Relaxed structures: R-3m KLaO2(0001) on Fm-3m HfO2(111)

2 cells of KLaO2(0001) on 2 of HfO2(111), with [11-20] along [10-1]; the film is strained by −3.8% and −3.8% in the plane and +2.7% along its normal. The learned potential PET-MAD placed the film on the substrate, for up to three pairs of terminations. DFT then relaxed up to 6 Å on each side of the interface, with the rest of the substrate held and the rest of the film rigid, and the same atoms of each slab alone.

The interface (14 Hf, 6 K, 6 La and 40 O atoms), relaxed in r2SCAN+rVV10:
66
Lattice="3.5624 0 0 0 6.1702 0 0 0 53.76" pbc="T T F"
O 0.002 2.056 6.847
O 1.783 5.141 6.847
Hf 1.778 3.079 7.646
Hf 3.559 6.164 7.646
O 1.782 1.027 8.379
O 0.001 4.112 8.379
O 1.781 3.083 9.78
O 0 6.168 9.78
Hf 1.775 1.026 10.522
Hf 3.556 4.111 10.522
O 3.562 2.055 11.25
O 1.781 5.14 11.25
O 1.781 1.028 12.717
O 0 4.114 12.717
Hf 0 2.057 13.444
Hf 1.781 5.142 13.444
O 0 0 14.171
O 1.781 3.085 14.171
O 0 2.057 15.626
O 1.781 5.142 15.626
Hf 0 0 16.353
Hf 1.781 3.085 16.353
O 1.781 1.028 17.08
O 0 4.114 17.08
O 0 0 18.535
O 1.781 3.085 18.535
Hf 1.781 1.028 19.262
Hf 0 4.114 19.262
O 0 2.057 19.989
O 1.781 5.142 19.989
O 1.781 0.983 21.433
O 3.562 4.165 21.506
Hf 3.562 2.057 22.188
Hf 1.781 5.16 22.179
O 1.781 3.009 22.897
O 3.562 0.083 22.995
O 1.781 5.053 24.288
O 3.562 2.18 24.418
Hf 1.78 3.108 25.05
Hf 3.561 6.164 25.099
O 1.78 0.946 25.815
O 3.562 4.24 25.973
K 1.772 4.968 28.444
O 3.552 6.072 30.011
O 1.77 3.218 30.237
La 1.77 1.079 31.184
La 3.552 4.156 31.516
O 3.552 2.019 32.564
O 1.77 5.25 32.688
K 3.551 0.046 34.527
K 1.77 3.131 34.527
O 1.769 1.073 36.428
O 3.55 4.159 36.428
La 3.55 2.103 37.693
La 1.769 5.188 37.693
O 3.551 0.047 38.959
O 1.77 3.132 38.959
K 1.77 1.074 40.859
K 3.551 4.159 40.859
O 1.769 5.135 42.684
O 3.551 2.175 42.784
La 3.55 0.056 43.873
La 1.768 3.131 44.163
O 1.773 1.008 45.138
O 3.55 4.288 45.341
K 1.77 5.396 46.936

The slab of Fm-3m HfO2(111) alone (14 Hf and 28 O atoms), relaxed in r2SCAN+rVV10:
42
Lattice="3.5624 0 0 0 6.1702 0 0 0 33.6" pbc="T T F"
O 0.002 2.056 7.294
O 1.783 5.141 7.294
Hf 1.778 3.079 8.093
Hf 3.559 6.164 8.093
O 1.782 1.027 8.825
O 0.001 4.112 8.825
O 1.781 3.083 10.227
O 0 6.168 10.227
Hf 1.775 1.026 10.969
Hf 3.556 4.111 10.969
O 3.562 2.055 11.696
O 1.781 5.14 11.696
O 1.781 1.028 13.164
O 0 4.114 13.164
Hf 0 2.057 13.891
Hf 1.781 5.142 13.891
O 0 0 14.618
O 1.781 3.085 14.618
O 0 2.057 16.073
O 1.781 5.142 16.073
Hf 0 0 16.8
Hf 1.781 3.085 16.8
O 1.781 1.028 17.527
O 0 4.114 17.527
O 0 0 18.981
O 1.781 3.085 18.981
Hf 1.781 1.028 19.708
Hf 0 4.114 19.708
O 0 2.057 20.436
O 1.781 5.142 20.436
O 1.781 1.029 21.906
O 0 4.114 21.906
Hf 3.562 2.057 22.637
Hf 1.78 5.142 22.637
O 0 0.001 23.376
O 1.781 3.086 23.376
O 0 2.058 24.778
O 1.781 5.143 24.778
Hf 3.561 0.001 25.511
Hf 1.78 3.086 25.511
O 1.781 1.03 26.301
O 0 4.115 26.301

The strained slab of R-3m KLaO2(0001) alone (6 K, 6 La and 12 O atoms), relaxed in r2SCAN+rVV10:
24
Lattice="3.5624 0 0 0 6.1702 0 0 0 32" pbc="T T F"
K 1.769 4.933 6.778
O 3.55 6.032 8.296
O 1.769 3.183 8.536
La 1.768 1.048 9.501
La 3.55 4.124 9.827
O 3.55 1.986 10.869
O 1.768 5.227 10.993
K 3.55 0.019 12.835
K 1.769 3.105 12.835
O 1.767 1.047 14.736
O 3.549 4.132 14.736
La 3.549 2.077 16.001
La 1.768 5.162 16.001
O 3.55 0.02 17.267
O 1.769 3.105 17.267
K 1.769 1.048 19.167
K 3.55 4.133 19.167
O 1.768 5.109 20.992
O 3.55 2.149 21.092
La 3.549 0.029 22.181
La 1.767 3.104 22.471
O 1.772 0.982 23.446
O 3.549 4.261 23.648
K 1.769 5.37 25.244
